Relaxed surfaces of Sr2Pt3In4 (P-62m)

Miller indices refer to the conventional cell with roughly a = 14.7 Å, c = 4.6 Å. A slab's termination, or an adsorbate's site, needn't be the most stable one. Unless it was free, the lattice is the bulk crystal's, which may come from another functional.

A (10-10) slab (16 In, 12 Pt and 8 Sr atoms), relaxed in r2SCAN:
36
Lattice="4.5443 0 0 0 14.7255 0 0 0 27.7018" pbc="T T F"
In 2.272 5.581 7.824
Pt 2.272 8.265 8.001
Sr 0 10.623 7.974
In 0 7.37 9.148
In 2.272 2.959 9.239
Pt 0 4.642 9.152
Sr 0 14.697 9.809
Pt 2.272 12.159 9.945
In 2.272 9.465 10.355
In 0 11.517 11.347
In 0 3.221 11.464
Pt 2.272 1.571 11.587
Sr 2.272 6.005 11.555
Pt 0 8.736 11.581
In 2.272 13.584 12.287
Sr 0 0.866 13.851
In 2.272 3.277 13.851
Pt 0 4.71 13.851
In 0 7.371 13.851
Sr 2.272 10.147 13.851
Pt 0 12.626 13.851
In 2.272 13.584 15.415
Pt 2.272 1.571 16.115
Sr 2.272 6.005 16.147
Pt 0 8.736 16.121
In 0 3.221 16.237
In 0 11.517 16.355
In 2.272 9.465 17.346
Pt 2.272 12.159 17.757
Sr 0 14.697 17.893
In 2.272 2.959 18.463
Pt 0 4.642 18.55
In 0 7.37 18.554
Pt 2.272 8.265 19.701
Sr 0 10.623 19.728
In 2.272 5.581 19.878

A (0001) slab (48 In, 36 Pt and 24 Sr atoms), relaxed in r2SCAN with the first 36 atoms held:
108
Lattice="14.7255 0 0 -7.3627 12.7527 0 0 0 26.7608" pbc="T T F"
In 4.082 0 12.244
Sr 11.974 0 12.244
In 8.582 1.587 12.244
Pt 5.853 2.165 12.244
Sr 1.376 2.383 12.244
In -2.041 3.535 12.244
Pt 9.924 3.986 12.244
In 4.446 4.527 12.244
In 1.697 6.114 12.244
Pt -1.051 6.151 12.244
Pt 6.311 6.602 12.244
In 9.06 6.639 12.244
In -2.916 8.226 12.244
Pt 2.562 8.767 12.244
In 5.322 9.217 12.244
Sr -5.987 10.369 12.244
Pt -1.51 10.588 12.244
In 1.219 11.165 12.244
In 0 0 14.516
Pt 2.672 0 14.516
Sr 6.599 0 14.516
Pt 9.536 0 14.516
Pt -1.336 2.314 14.516
In 4.23 2.346 14.516
In 10.579 2.491 14.516
Sr 7.363 4.251 14.516
Pt 2.595 4.494 14.516
In -0.084 4.837 14.516
Sr -3.3 5.715 14.516
Sr 4.063 7.037 14.516
In 7.279 7.916 14.516
Pt -4.768 8.259 14.516
Sr 0 8.502 14.516
In 3.216 10.262 14.516
In -3.132 10.407 14.516
Pt 6.027 10.439 14.516
In 4.255 0 7.497
In -2.127 3.685 7.497
In 5.235 9.068 7.497
In 8.499 1.682 7.663
In 4.57 4.552 7.663
In 1.657 6.234 7.663
In 9.02 6.519 7.663
In -2.793 8.201 7.663
In 1.136 11.071 7.663
Pt 5.848 2.163 7.889
Pt 9.928 3.983 7.889
Pt -1.051 6.146 7.889
Pt 6.312 6.606 7.889
Pt 2.565 8.769 7.889
Pt -1.514 10.589 7.889
Sr 11.877 0 7.983
Sr 1.424 2.467 7.983
Sr -5.938 10.286 7.983
In 0 0 9.858
Pt 2.69 0 9.854
Pt -1.345 2.329 9.854
Pt 6.018 10.423 9.854
Sr 6.586 0 9.972
Pt 9.521 0 10.013
In 4.206 2.33 10.015
In 10.605 2.478 10.015
Sr 7.363 4.251 10.019
Pt 2.602 4.507 10.013
In -0.086 4.807 10.015
Sr -3.293 5.703 9.972
Sr 4.07 7.049 9.972
In 7.277 7.945 10.015
Pt -4.761 8.246 10.013
Sr 0 8.502 10.019
In 3.242 10.275 10.015
In -3.157 10.423 10.015
In 8.613 1.618 16.721
In 4.457 4.485 16.721
In 1.656 6.103 16.721
In 9.018 6.65 16.721
In -2.906 8.268 16.721
In 1.25 11.135 16.721
In 4.108 0 16.784
Sr 12.107 0 16.797
Pt 5.88 2.119 16.847
Sr 1.309 2.268 16.797
In -2.054 3.558 16.784
Pt 9.95 4.033 16.847
Pt -1.105 6.152 16.847
Pt 6.258 6.601 16.847
Pt 2.587 8.72 16.847
In 5.309 9.195 16.784
Sr -6.054 10.485 16.797
Pt -1.482 10.633 16.847
Sr 7.363 4.251 18.601
Sr 0 8.502 18.601
Pt 9.675 0 18.657
Pt 2.525 4.374 18.657
Pt -4.838 8.379 18.657
Pt 2.646 0 18.965
Pt -1.323 2.292 18.965
Pt 6.04 10.461 18.965
In 4.134 2.288 19.145
In 10.677 2.436 19.145
In -0.086 4.725 19.145
In 7.277 8.028 19.145
In 3.314 10.316 19.145
In -3.228 10.464 19.145
Sr 6.726 0 19.155
Sr -3.363 5.825 19.155
Sr 4 6.928 19.155
In 0 0 19.372

A (11-20) slab (32 In, 24 Pt and 16 Sr atoms), relaxed in r2SCAN with the first 28 atoms held:
72
Lattice="4.5443 0 0 0 25.5053 0 0 0 28.9062" pbc="T T F"
In 2.272 3.535 11.802
In 2.272 21.97 11.802
Pt 2.272 10.588 12.333
Pt 2.272 14.918 12.333
Pt 0 2.314 12.507
Pt 0 23.191 12.507
Pt 2.272 6.151 12.792
Pt 2.272 19.354 12.792
Sr 0 12.753 13.08
In 0 0 13.843
In 0 4.837 13.76
Sr 0 8.502 13.843
Sr 0 17.004 13.843
In 0 20.669 13.76
In 2.272 11.165 15.063
In 2.272 14.34 15.063
Sr 2.272 2.383 15.219
Sr 2.272 23.122 15.219
In 2.272 6.114 15.54
In 2.272 19.391 15.54
Pt 0 12.753 16.017
Pt 0 4.494 16.438
Pt 2.272 8.767 16.405
Pt 2.272 16.739 16.405
Pt 0 21.011 16.438
Pt 0 0 16.515
In 0 10.262 17.06
In 0 15.244 17.06
In 2.272 1.536 7.763
In 2.272 23.969 7.763
Sr 2.272 10.342 8.103
Sr 2.272 15.163 8.103
In 2.272 6.665 8.233
In 2.272 18.84 8.233
Pt 0 0 8.465
Pt 0 8.222 9.012
Pt 0 17.283 9.012
Pt 2.272 3.94 9.083
Pt 2.272 21.565 9.083
Pt 0 12.753 9.217
In 0 2.441 9.68
In 0 23.064 9.68
Sr 0 5.67 10.499
Sr 0 19.835 10.499
In 2.272 12.753 10.598
In 0 10.376 10.694
In 0 15.129 10.694
In 2.272 8.215 10.98
In 2.272 17.291 10.98
Sr 2.272 0 11.162
Sr 0 7.075 17.902
Sr 0 18.431 17.902
In 2.272 0 17.99
In 0 2.291 18.052
In 0 23.214 18.052
In 2.272 4.542 18.218
In 2.272 20.963 18.218
Sr 2.272 12.753 18.362
In 2.272 9.229 19.272
In 2.272 16.276 19.272
Pt 2.272 2.195 19.621
Pt 2.272 23.31 19.621
Pt 0 10.444 19.783
Pt 0 15.061 19.783
Pt 2.272 6.582 20.141
Pt 2.272 18.924 20.141
Sr 0 0 20.661
Sr 0 4.328 20.861
Sr 0 21.177 20.861
In 0 12.753 21.03
In 0 7.924 21.134
In 0 17.581 21.134

A (11-21) slab (48 In, 36 Pt and 24 Sr atoms), relaxed in r2SCAN with the first 44 atoms held:
108
Lattice="15.4107 0 0 -5.6953 14.3197 0 0 0 27.6239" pbc="T T F"
Sr 3.325 0.656 11.567
Sr -0.62 3.332 11.567
In 11.551 5.2 11.736
In 0.563 12.655 11.736
Pt 5.233 3.592 12.076
Pt 1.403 6.19 12.076
Pt 8.942 6.081 12.19
Pt 2.346 10.557 12.19
Sr 7.902 11.648 12.377
In 6.722 1.294 12.734
In -1.282 6.725 12.734
In 2.68 3.95 12.778
Sr 11.055 8.723 12.778
Sr 4.02 13.497 12.778
In 0.06 0.088 12.988
In 11.551 2.373 13.18
In -2.064 11.61 13.18
Sr 4.665 6.876 13.266
In 7.251 4.39 13.639
In 1.4 8.36 13.639
Pt 12.833 0.057 13.918
Pt 6.499 9.579 13.92
Pt -4.69 11.946 13.918
Pt 13.132 4.646 14.141
Pt -0.536 13.92 14.141
Pt 1.403 2.069 14.181
Pt 8.942 2.225 14.159
Pt -1.238 9.131 14.159
In 8.062 7.447 14.467
In 3.94 10.244 14.467
Sr 10.326 5.04 14.912
Sr 0.867 11.458 14.912
In 14.129 2.288 15
In -3.095 13.974 15
Sr 4.665 2.631 15.434
Sr 0.721 5.307 15.434
In 8.939 10.348 15.352
In 6.312 12.13 15.352
In 7.599 0.31 15.603
In -2.52 7.175 15.603
Pt 6.573 5.567 15.943
Pt 2.744 8.165 15.943
Pt 10.282 8.056 16.057
Pt 3.686 12.532 16.057
Sr -3.568 13.029 8.062
Sr 6.533 9.629 8.57
Pt 3.69 1.406 8.66
Pt 0.007 4.151 8.717
In 1.063 1.786 8.821
In 12.823 4.765 8.883
In 8.351 12.397 8.908
In -0.212 13.695 8.857
Sr 9.917 6.997 9.319
In -3.385 9.692 9.347
Sr 2.845 11.808 9.325
In 10.324 0.455 9.434
Sr 3.193 4.775 9.522
In 5.942 2.397 9.677
In 0.038 6.552 9.681
Pt 9.338 9.97 9.977
Pt 5.822 12.358 10.044
Pt 7.665 0.314 10.3
Pt -2.553 7.237 10.311
Pt 5.185 7.648 10.326
Pt -1.835 11.998 10.338
Pt 9.758 14.177 10.33
Pt 11.836 2.721 10.421
In 6.679 5.465 10.538
In 2.605 8.245 10.543
Sr 8.992 3.105 10.983
Sr -0.454 9.524 10.997
In 12.854 0.309 11.051
In -4.428 11.915 11.183
In 7.63 8.396 11.514
In 4.981 10.177 11.528
Sr 9.242 13.618 16.185
Sr 11.017 1.127 16.508
In 0.083 8.621 16.504
Sr -3.02 10.662 16.516
In 7.911 3.31 16.572
In 4.064 5.897 16.674
In 1.317 2.015 16.927
Sr 5.984 8.822 16.975
In 12.827 4.298 17.106
In -0.769 13.5 17.139
In 8.519 6.359 17.632
In 2.794 10.305 17.624
Pt 14.134 1.976 17.71
Pt 7.801 11.499 17.722
Pt -3.386 13.962 17.715
Pt 10.187 4.214 17.832
Pt 6.411 1.423 17.859
Pt -1.012 6.518 17.913
Pt 0.171 11.021 17.854
Pt 2.581 4.113 17.956
In 9.239 9.304 18.384
In 5.228 12.019 18.399
In 3.881 1.835 18.819
In -0.004 4.133 18.876
Sr 1.855 7.059 18.96
In 10.362 12.238 19.034
In 7.517 14.101 19.026
Sr 11.582 6.83 19.052
Sr 2.056 13.288 19.058
In 8.864 2.245 19.179
In -1.191 9.112 19.231
Pt 10.553 0.163 19.326
Pt -3.754 9.882 19.32

A (10-11) slab (48 In, 36 Pt and 24 Sr atoms), relaxed in r2SCAN with the first 40 atoms held:
108
Lattice="14.7255 0 0 7.3627 13.5381 0 0 0 28.6858" pbc="T T F"
Sr 18.789 9.68 11.981
In 4.082 2.288 12.203
Sr 11.974 2.288 12.203
Sr 11.426 8.434 12.424
In 8.582 0.793 12.735
In 14.642 7.607 12.719
Pt 17.32 7.284 12.834
Pt 5.853 0.249 12.929
Sr 7.363 7.055 12.916
Sr 1.376 0.043 13.003
In 20.047 12.496 13.389
In 10.579 5.397 13.507
Pt 17.287 12.072 13.541
Pt 13.39 5.231 13.566
In 4.23 5.26 13.556
In 11.809 11.562 13.722
Pt 2.672 3.051 14.343
Sr 6.599 3.051 14.343
Pt 9.536 3.051 14.343
In 14.725 3.051 14.343
Pt 6.311 10.032 14.267
In 9.06 10.067 14.255
Pt 13.674 9.608 14.419
In 16.423 9.573 14.431
In 4.446 8.078 14.964
In 4.23 0.841 15.13
Pt 13.39 0.871 15.12
Pt 9.924 7.568 15.145
In 10.579 0.704 15.179
In 12.684 7.144 15.297
Sr 16.101 6.058 15.683
Pt 5.853 5.853 15.757
Sr 14.725 12.585 15.77
Pt 9.957 12.356 15.851
In 8.582 5.309 15.95
In 7.279 12.033 15.966
Sr 18.789 11.205 16.261
In 4.082 3.813 16.483
Sr 11.974 3.813 16.483
Sr 11.426 9.96 16.705
Sr 18.646 8.215 7.794
In 14.448 5.928 8.527
In 16.066 12.771 8.723
Pt 17.117 5.913 8.997
In 20.15 11.005 8.982
Sr 8.856 12.088 9.024
Sr 7.349 5.7 9.082
Pt 13.479 12.129 9.093
In 3.932 3.716 9.213
In 10.601 3.844 9.17
In 11.906 9.943 9.345
Pt 17.47 10.579 9.431
Pt 13.282 3.68 9.523
Sr 6.498 1.549 9.841
In 14.683 1.488 9.861
Pt 6.264 8.487 9.919
In 9.056 8.563 9.926
Pt 2.631 1.461 10.145
Pt 9.511 1.567 10.228
Pt 13.598 8.02 10.213
In 16.286 8.226 10.153
In 4.426 6.57 10.735
In 11.599 12.869 10.842
Pt 9.826 6.082 10.886
In 18.166 12.815 10.877
Pt 20.931 12.799 10.854
In 12.516 5.684 11.005
Pt 5.819 4.297 11.431
Sr 15.985 4.475 11.483
Pt 9.964 10.828 11.622
Sr 14.735 11.087 11.608
In 8.553 3.762 11.685
In 7.287 10.428 11.702
In 8.582 2.334 16.992
Pt 17.29 8.818 17.033
In 14.605 9.167 16.988
Sr 7.368 8.553 17.109
Sr 1.316 1.577 17.17
Pt 5.829 1.792 17.252
In 12.537 0.464 17.694
In 10.669 6.898 17.721
Pt 9.839 0.014 17.8
In 4.264 6.842 17.782
Pt 13.475 6.776 17.912
In 11.803 13.055 17.95
Pt 9.577 4.541 18.524
In 8.922 11.424 18.544
Pt 20.96 11.645 18.477
Sr 6.601 4.526 18.729
In 14.87 4.556 18.741
Pt 2.811 4.682 18.696
In 16.41 11.069 18.721
Pt 13.617 11.114 18.774
Pt 13.244 2.52 19.227
Pt 10.054 9.058 19.311
In 19.31 9.693 19.382
In 10.543 2.136 19.502
In 4.042 2.346 19.511
Sr 7.348 0.374 19.617
Sr 16.114 7.642 19.649
Pt 2.415 0.205 19.69
In 12.737 8.663 19.749
Pt 5.987 7.394 19.808
In 8.633 6.898 20.102
In 14.469 0.246 20.154
Sr 11.952 5.189 20.382
In 4.148 5.726 20.836
Sr 11.26 11.444 20.91

A (21-30) slab (48 In, 36 Pt and 24 Sr atoms), relaxed in r2SCAN with the first 44 atoms held:
108
Lattice="4.5443 0 0 0 38.96 0 0 0 29.7571" pbc="T T F"
In 0 24.599 11.937
Pt 2.272 37.94 12.055
Sr 0 5.566 12.325
Sr 0 1.247 12.379
Pt 0 18.818 12.417
Sr 2.272 11.834 12.52
Sr 2.272 27.309 12.836
In 2.272 30.914 12.866
Pt 0 14.419 13.342
Pt 2.272 33.67 13.344
Sr 0 21.593 13.378
In 2.272 8.231 13.54
Pt 0 29.848 13.789
Sr 0 36.177 13.932
In 2.272 3.181 14.026
Pt 0 9.992 14.116
In 2.272 19.2 14.229
In 2.272 23.971 14.202
In 0 17.017 14.429
In 0 32.562 14.542
In 2.272 0.063 14.626
In 2.272 14.686 14.727
Pt 0 25.304 14.664
Pt 2.272 5.79 14.891
Pt 0 1.802 15.263
In 0 12.41 15.316
In 0 27.829 15.539
Pt 2.272 21.59 15.669
In 0 4.445 15.816
In 2.272 10.309 15.94
Sr 0 7.772 16.038
In 2.272 34.153 16.05
Pt 2.272 17.146 16.056
In 0 23.063 16.37
Sr 2.272 30.429 16.439
Pt 2.272 36.921 16.397
In 0 38.513 16.757
Pt 2.272 12.894 16.875
Sr 0 19.48 17.145
Sr 0 15.161 17.199
Pt 0 32.732 17.237
Sr 2.272 25.748 17.34
Sr 2.272 2.263 17.656
In 2.272 5.869 17.686
In 2.272 16.938 7.928
Sr 2.272 36.912 8.029
Sr 2.272 13.471 8.275
Sr 0 7.638 8.531
Pt 2.272 19.559 8.731
Pt 0 0.37 8.766
In 2.272 33.282 8.775
Pt 0 15.835 8.951
In 2.272 10.147 9.247
Sr 0 22.033 9.302
In 2.272 28.128 9.292
Pt 0 34.951 9.252
In 0 3.191 9.497
In 2.272 5.296 9.496
In 0 18.486 9.662
Pt 0 11.423 9.847
In 2.272 25.128 9.751
In 2.272 0.903 9.916
Pt 2.272 30.754 10.122
Pt 0 26.752 10.236
In 0 37.354 10.575
Pt 2.272 7.767 10.725
In 0 13.909 10.776
In 0 29.397 10.985
Sr 0 32.738 11.181
In 2.272 35.332 11.189
Pt 2.272 3.269 11.289
In 2.272 20.193 11.314
In 0 9.183 11.523
Pt 2.272 23.007 11.486
Sr 2.272 16.47 11.643
Pt 0 28.353 18.137
Pt 2.272 8.628 18.179
Sr 0 35.539 18.186
In 2.272 22.059 18.409
Pt 0 4.777 18.649
Sr 0 11.129 18.772
In 2.272 17.032 18.884
Pt 0 23.793 19.01
In 2.272 33.121 18.986
In 2.272 37.915 19.104
In 0 30.887 19.246
In 0 7.543 19.255
Pt 0 0.266 19.402
In 2.272 13.981 19.452
In 2.272 28.656 19.538
Pt 2.272 19.654 19.743
Pt 0 15.578 20.042
In 0 26.307 20.06
In 0 2.72 20.322
Pt 2.272 35.494 20.476
In 0 18.236 20.596
In 2.272 24.177 20.731
Pt 2.272 31.077 20.814
Sr 0 21.509 21.026
In 2.272 9.21 21.067
Pt 2.272 11.879 21.08
Sr 2.272 5.683 21.18
In 0 37.007 21.191
Pt 2.272 26.802 21.416
In 0 13.25 21.632
Sr 0 33.406 21.619
Pt 0 7.876 21.807
Sr 0 29.03 22.179

A (20-21) slab (48 In, 36 Pt and 24 Sr atoms), relaxed in r2SCAN with the first 42 atoms held:
108
Lattice="14.7255 0 0 7.3627 15.6599 0 0 0 27.7356" pbc="T T F"
In 9.06 14.637 11.865
Pt 21.037 14.607 11.887
In 4.082 6.594 12.017
Sr 11.974 6.594 12.017
Pt 13.674 14.24 12.148
In 16.423 14.21 12.17
In 10.579 9.941 12.422
Pt 13.39 9.797 12.525
In 18.956 9.822 12.506
Sr 7.363 1.813 12.634
Pt 2.595 1.615 12.775
In 8.582 5.301 12.939
In 14.642 1.336 12.974
In 19.172 12.917 13.091
Pt 5.853 4.83 13.274
Sr 16.101 4.653 13.401
Pt 9.924 12.477 13.405
Sr 11.426 0.621 13.484
In 12.684 12.11 13.666
Sr 6.599 7.912 13.868
Pt 9.536 7.912 13.868
In 14.725 7.912 13.868
Pt 17.397 7.912 13.868
In 12.684 3.715 14.069
Pt 9.924 3.348 14.331
Sr 16.101 11.172 14.335
Sr 11.426 15.204 14.251
Pt 5.853 10.994 14.462
In 4.446 2.907 14.645
In 8.582 10.524 14.797
In 14.642 14.488 14.761
Pt 17.32 14.209 14.96
Sr 7.363 14.011 15.101
In 4.23 6.002 15.229
Pt 13.39 6.028 15.211
In 10.579 5.884 15.313
In 1.697 1.615 15.566
Pt 13.674 1.585 15.587
Sr 11.974 9.231 15.718
In 18.808 9.231 15.718
Pt 6.311 1.217 15.849
In 9.06 1.187 15.87
Sr 7.258 9.227 8.146
In 8.937 12.233 8.44
In 10.533 7.377 8.743
Pt 6.227 12.02 8.746
In 3.989 7.278 8.894
In 7.122 14.551 9.19
Pt 13.148 7.143 9.311
Pt 9.826 14.762 9.334
In 8.756 2.717 9.464
In 18.949 10.375 9.488
Sr 18.502 13.781 9.512
Pt 9.909 9.976 9.713
Sr 1.507 2.079 9.817
Pt 6.146 2.315 9.949
In 12.632 9.618 9.856
Sr 6.548 5.288 9.968
In 14.714 5.187 10.072
In 12.708 1.13 10.197
Pt 2.647 5.312 10.22
Pt 9.506 5.404 10.346
Sr 11.513 12.647 10.489
In 4.589 0.281 10.742
Pt 5.816 8.362 10.744
Sr 15.928 8.519 10.694
Pt 10.066 0.766 10.821
In 8.551 7.964 11.122
In 14.688 11.848 11.079
Pt 17.327 11.649 11.352
Pt 13.514 3.318 11.533
In 4.208 3.402 11.477
Sr 7.312 11.441 11.538
In 10.772 3.346 11.585
In 10.652 12.519 16.06
Sr 7.312 4.381 16.174
In 18.97 12.452 16.184
Pt 13.443 12.5 16.275
Pt 2.595 4.186 16.39
In 8.593 7.845 16.603
In 14.685 3.973 16.671
Sr 15.984 7.27 17.03
Pt 5.844 7.449 16.973
Pt 10.02 15.069 16.958
In 19.345 15.545 17.053
Sr 11.516 3.186 17.243
Pt 9.581 10.419 17.44
In 12.679 14.775 17.523
In 14.877 10.608 17.6
Pt 17.535 10.583 17.649
Sr 6.657 10.476 17.664
In 12.636 6.278 17.863
Sr 16.14 13.823 17.858
Pt 9.924 5.846 18.03
Pt 20.746 13.438 18.008
Sr 3.754 2.077 18.24
In 4.209 5.473 18.269
Pt 9.826 1.073 18.4
In 8.682 13.189 18.384
Pt 13.154 8.801 18.463
In 7.114 1.3 18.564
In 4.105 8.521 18.875
Pt 6.226 3.834 18.969
In 10.515 8.356 19.04
Sr 11.937 11.575 19.067
In 8.933 3.597 19.278
In 18.903 12.094 19.438
Sr 7.269 6.602 19.6
